Relaxed crystal structures

KNa5O3 (P3m1), relaxed in HSE06:
{"group": "P3m1", "cell": {"a": 3.922, "c": 10.6}, "sites": [["O", "1a", 0, 0, 0], ["K", "1b", "1/3", "2/3", 0.1175], ["Na", "1a", 0, 0, 0.3368], ["O", "1b", "1/3", "2/3", 0.3986], ["Na", "1c", "2/3", "1/3", 0.4815], ["Na", "1b", "1/3", "2/3", 0.6328], ["O", "1c", "2/3", "1/3", 0.6993], ["Na", "1a", 0, 0, 0.7818], ["Na", "1c", "2/3", "1/3", 0.9306]]}

Na5TlO3 (P3m1), relaxed in HSE06:
{"group": "P3m1", "cell": {"a": 3.764, "c": 12.28}, "sites": [["O", "1a", 0, 0, 0], ["Tl", "1b", "1/3", "2/3", 0.1148], ["Na", "1a", 0, 0, 0.3894], ["O", "1b", "1/3", "2/3", 0.4679], ["Na", "1c", "2/3", "1/3", 0.527], ["Na", "1b", "1/3", "2/3", 0.6605], ["O", "1c", "2/3", "1/3", 0.7356], ["Na", "1a", 0, 0, 0.7941], ["Na", "1c", "2/3", "1/3", 0.9297]]}

KNa5O3 (Imm2), relaxed in HSE06:
{"group": "Imm2", "cell": {"a": 3.967, "b": 12.265, "c": 5.709}, "sites": [["O", "2a", 0, 0, 0.955], ["O", "4d", 0, 0.3243, 0.0074], ["K", "2b", 0, 0.5, 0.7353], ["Na", "2b", 0, 0.5, 0.2315], ["Na", "4d", 0, 0.1787, 0.264], ["Na", "4d", 0, 0.1646, 0.7556]]}

NaLuO2 (R3m), relaxed in HSE06:
{"group": "R3m", "cell": {"a": 3.321, "c": 50.325}, "sites": [["O", "3a", 0, 0, 0], ["Lu", "3a", 0, 0, 0.6899], ["O", "3a", 0, 0, 0.3794], ["Na", "3a", 0, 0, 0.0782], ["O", "3a", 0, 0, 0.7763], ["Lu", "3a", 0, 0, 0.4661], ["O", "3a", 0, 0, 0.1556], ["Na", "3a", 0, 0, 0.8545], ["O", "3a", 0, 0, 0.5526], ["Lu", "3a", 0, 0, 0.2424], ["O", "3a", 0, 0, 0.9323], ["Na", "3a", 0, 0, 0.3012]]}

NaYO2 (R3m), relaxed in HSE06:
{"group": "R3m", "cell": {"a": 3.389, "c": 50.492}, "sites": [["O", "3a", 0, 0, 0], ["Y", "3a", 0, 0, 0.69], ["O", "3a", 0, 0, 0.3795], ["Na", "3a", 0, 0, 0.0783], ["O", "3a", 0, 0, 0.7761], ["Y", "3a", 0, 0, 0.4661], ["O", "3a", 0, 0, 0.1556], ["Na", "3a", 0, 0, 0.8544], ["O", "3a", 0, 0, 0.5522], ["Y", "3a", 0, 0, 0.2422], ["O", "3a", 0, 0, 0.9322], ["Na", "3a", 0, 0, 0.3013]]}

KNaO2 (P63/mmc), relaxed in HSE06:
{"group": "P6_3/mmc", "cell": {"a": 3.831, "c": 9.748}, "sites": [["K", "2a", 0, 0, 0], ["Na", "2c", "1/3", "2/3", 0.25], ["O", "4f", "1/3", "2/3", 0.6729]]}
